Relaxed surfaces of AgAlS2 (I-42d)

Miller indices refer to the conventional cell with roughly a = 5.7 Å, c = 10.3 Å. A slab's termination, or an adsorbate's site, needn't be the most stable one. Unless it was free, the lattice is the bulk crystal's, which may come from another functional.

A (110) slab with CO added as an adsorbate (Ag6Al6COS12), relaxed in r2SCAN with the first 12 atoms held:
26
Lattice="6.5707 0 0 -1.5737 6.3794 0 0 0 24.8956" pbc="T T F"
S 2.915 5.653 5.602
S 0.073 2.252 6.304
Ag 2.303 3.483 6.591
Al 6.16 0.11 6.656
Ag 1.979 6.253 7.853
S -0.544 5.443 7.995
Al -0.754 3.184 8.168
S 3.694 2.432 8.433
S 0.379 2.516 10.02
Al 2.536 3.155 10.237
Ag -1.561 6.356 10.191
S 2.62 5.42 10.285
S 3.405 2.231 12.107
Ag 5.776 3.185 12.178
Al 1.759 6.348 12.163
S -0.402 5.714 12.383
S 2.913 5.625 13.975
Al 0.04 0 14.231
S 0.196 2.266 14.375
Ag 2.704 3.062 14.505
Ag 3.126 0.369 15.781
Al 5.563 3.283 15.972
S -0.676 5.499 16.113
S 3.682 2.549 16.776
C 0.121 2.649 17.672
O 0.533 2.22 18.625

A (110) slab with CO added as an adsorbate (Ag6Al6COS12), relaxed in r2SCAN with the first 12 atoms held:
26
Lattice="6.5707 0 0 -1.5737 6.3794 0 0 0 24.8956" pbc="T T F"
S 2.915 5.653 5.602
S 0.073 2.252 6.304
Ag 2.303 3.483 6.591
Al 6.16 0.11 6.656
Ag 1.979 6.253 7.853
S -0.544 5.443 7.995
Al -0.754 3.184 8.168
S 3.694 2.432 8.433
S 0.379 2.516 10.02
Al 2.536 3.155 10.237
Ag -1.561 6.356 10.191
S 2.62 5.42 10.285
S 3.412 2.223 12.097
Ag -0.755 3.128 12.229
Al 1.744 6.341 12.162
S -0.407 5.677 12.37
S 2.893 5.657 13.984
Al -1.531 6.343 14.223
S 0.28 2.214 14.41
Ag 2.774 3.098 14.491
Al 5.338 3.228 15.688
S -0.735 5.359 16.078
Ag 1.791 6.174 16.279
S 3.666 2.312 16.673
C 2.626 5.271 18.031
O 3.039 5.145 19.074
